Relaxed point defects in MnPd3 (P4/mmm)

Each is one defect in a periodic cell, named by the atoms that it adds and removes. Nearby atoms may have rearranged, and its site needn't be the most stable one. Unless it was free, the lattice is the bulk crystal's, which may come from another functional.

One Mn vacancy (Mn17Pd54, net moment 5.1 μB), relaxed in r2SCAN:
71
Lattice="8.3702 0 7.5934 0 -8.3702 7.5934 16.7405 -16.7405 15.1868" pbc="T T T"
Pd 1.375 -1.375 1.804
Pd 2.786 -2.786 3.799
Pd 4.185 -4.185 5.787
Mn 2.692 -8.37 7.593
Mn 5.554 -8.37 7.593
Mn 8.37 -8.37 7.593
Mn 2.779 -5.592 7.593
Mn 5.573 -5.573 7.593
Mn 8.37 -5.554 7.593
Mn 5.592 -2.779 7.593
Mn 8.37 -2.692 7.593
Pd 4.169 -9.763 9.39
Pd 6.97 -9.77 9.382
Pd 9.77 -9.77 9.382
Pd 4.169 -6.978 9.39
Pd 6.97 -6.97 9.382
Pd 9.77 -6.97 9.382
Pd 6.978 -4.169 9.39
Pd 9.763 -4.169 9.39
Pd 5.584 -11.156 11.388
Pd 8.37 -11.16 11.381
Pd 11.156 -11.156 11.388
Pd 5.58 -8.37 11.381
Pd 8.37 -8.37 11.377
Pd 11.16 -8.37 11.381
Pd 8.37 -5.58 11.381
Pd 11.156 -5.584 11.388
Pd 12.555 -12.555 13.38
Pd 6.978 -12.539 13.39
Pd 9.763 -12.539 13.39
Pd 12.539 -9.763 13.39
Pd 6.995 -9.745 13.382
Pd 9.745 -9.745 13.382
Pd 9.745 -6.995 13.382
Pd 12.539 -6.978 13.39
Mn 11.186 -16.74 15.187
Mn 14.048 -16.74 15.187
Mn 13.962 -13.962 15.187
Mn 16.74 -14.048 15.187
Mn 11.168 -13.943 15.187
Mn 13.943 -11.168 15.187
Mn 16.74 -11.186 15.187
Mn 11.149 -11.149 15.187
Pd 12.572 -18.133 16.983
Pd 15.365 -18.116 16.991
Pd 15.365 -15.365 16.991
Pd 18.116 -15.365 16.991
Pd 12.572 -15.348 16.983
Pd 12.555 -12.555 16.993
Pd 15.348 -12.572 16.983
Pd 18.133 -12.572 16.983
Pd 13.955 -19.526 18.985
Pd 16.74 -19.53 18.992
Pd 13.951 -16.74 18.992
Pd 16.74 -16.74 18.996
Pd 19.53 -16.74 18.992
Pd 13.955 -13.955 18.985
Pd 16.74 -13.951 18.992
Pd 19.526 -13.955 18.985
Pd 15.348 -20.942 20.984
Pd 18.133 -20.942 20.984
Pd 15.341 -18.14 20.991
Pd 18.14 -18.14 20.991
Pd 20.942 -18.133 20.984
Pd 15.341 -15.341 20.991
Pd 18.14 -15.341 20.991
Pd 20.942 -15.348 20.984
Mn 19.538 -19.538 22.78
Pd 20.926 -20.926 24.587
Pd 22.325 -22.325 26.575
Pd 23.735 -23.735 28.569
